Relaxed crystal structures

SrBeGe2S6 (P1), relaxed in r2SCAN:
{"group": "P1", "cell": {"a": 6.075, "b": 6.186, "c": 6.12, "alpha": 100.33, "beta": 100.65, "gamma": 98.39}, "sites": [["Sr", "1a", 0, 0, 0], ["Be", "1a", 0.4108, 0.8634, 0.5598], ["Ge", "1a", 0.5374, 0.4394, 0.8197], ["Ge", "1a", 0.8409, 0.5981, 0.4075], ["S", "1a", 0.1615, 0.646, 0.2926], ["S", "1a", 0.2788, 0.1629, 0.604], ["S", "1a", 0.4565, 0.7757, 0.8791], ["S", "1a", 0.6145, 0.3104, 0.1435], ["S", "1a", 0.7272, 0.9173, 0.4674], ["S", "1a", 0.8861, 0.4813, 0.7382]]}

SrGe2S5 (C2), relaxed in r2SCAN:
{"group": "C2", "cell": {"a": 10.853, "b": 5.1, "c": 7.141, "beta": 95.37}, "sites": [["Sr", "2a", 0, 0, 0], ["Ge", "4c", 0.1564, 0.648, 0.5966], ["S", "4c", 0.1414, 0.4953, 0.8732], ["S", "4c", 0.3183, -0.0828, 0.661], ["S", "2b", 0, -0.0783, 0.5]]}

Sr2Ge5S12 (P1), relaxed in r2SCAN:
{"group": "P1", "cell": {"a": 6.339, "b": 6.334, "c": 12.726, "alpha": 99.68, "beta": 95.57, "gamma": 98.81}, "sites": [["Sr", "1a", 0.012, 0.006, 0.033], ["Sr", "1a", 0.6451, 1.0288, 0.3207], ["Ge", "1a", 0.4693, 1.1781, 0.675], ["Ge", "1a", 0.3261, 0.6111, 0.5377], ["Ge", "1a", 0.3493, 0.5556, 1.0253], ["Ge", "1a", 1.0247, 0.4704, 0.2671], ["Ge", "1a", 1.0354, 0.4396, 0.7443], ["S", "1a", 0.0295, 0.5493, 0.0976], ["S", "1a", 0.0006, 0.5541, 0.5874], ["S", "1a", 0.0992, 0.146, 0.2692], ["S", "1a", 0.1424, 0.1168, 0.7229], ["S", "1a", 0.2733, 0.7297, 0.3854], ["S", "1a", 0.2318, 0.6938, 0.8704], ["S", "1a", 0.4293, 0.2434, -0.0005], ["S", "1a", 0.474, 0.3076, 0.522], ["S", "1a", 0.5676, 0.8537, 0.094], ["S", "1a", 0.5866, 0.8622, 0.6395], ["S", "1a", 0.7147, 0.5138, 0.3111], ["S", "1a", 0.7161, 0.3793, 0.806]]}

SrGe2S5 (Fdd2), relaxed in r2SCAN:
{"group": "Fdd2", "cell": {"a": 20.743, "b": 7.23, "c": 10.152}, "sites": [["Sr", "8a", 0, 0, 0], ["Ge", "16b", 0.0832, 0.454, 0.1181], ["S", "8a", 0, 0.5, -0.0211], ["S", "16b", 0.1728, 0.4661, -0.0089], ["S", "16b", 0.0832, 0.192, 0.2114]]}

SrGe2S5 (Cm), relaxed in r2SCAN:
{"group": "Cm", "cell": {"a": 9.847, "b": 13.022, "c": 7.888, "beta": 119.79}, "sites": [["Sr", "4b", 0, 0.1967, 0], ["Ge", "2a", 0.2583, 0, 0.7611], ["Ge", "2a", 0.6657, 0, 0.9086], ["Ge", "4b", 0.394, 0.1409, 0.4742], ["S", "2a", 0.0698, 0, 0.8232], ["S", "2a", 0.358, 0, 0.3047], ["S", "2a", 0.503, 0, 0.0291], ["S", "2a", 0.9085, 0, 0.1251], ["S", "4b", 0.1364, 0.3533, 0.7413], ["S", "4b", 0.2341, 0.1471, 0.5993], ["S", "4b", 0.3327, 0.2616, 0.2641]]}

SrBeGe2S6 (I4/mcm), relaxed in r2SCAN:
{"group": "I4/mcm", "cell": {"a": 7.375, "c": 18.47}, "sites": [["Sr", "4a", 0, 0, 0.25], ["Be", "4b", 0, 0.5, 0.25], ["Ge", "8g", 0, 0.5, 0.0878], ["S", "8h", 0.1518, 0.6518, 0], ["S", "16l", 0.8466, 0.3466, 0.1761]]}

SrBeGe2S6 (I4/mcm), relaxed in r2SCAN:
{"group": "I4/mcm", "cell": {"a": 7.454, "c": 17.234}, "sites": [["Sr", "4a", 0, 0, 0.25], ["Be", "4b", 0, 0.5, 0.25], ["Ge", "8g", 0, 0.5, 0.0857], ["S", "8h", 0.1585, 0.6585, 0], ["S", "16l", 0.1569, 0.6569, 0.3286]]}
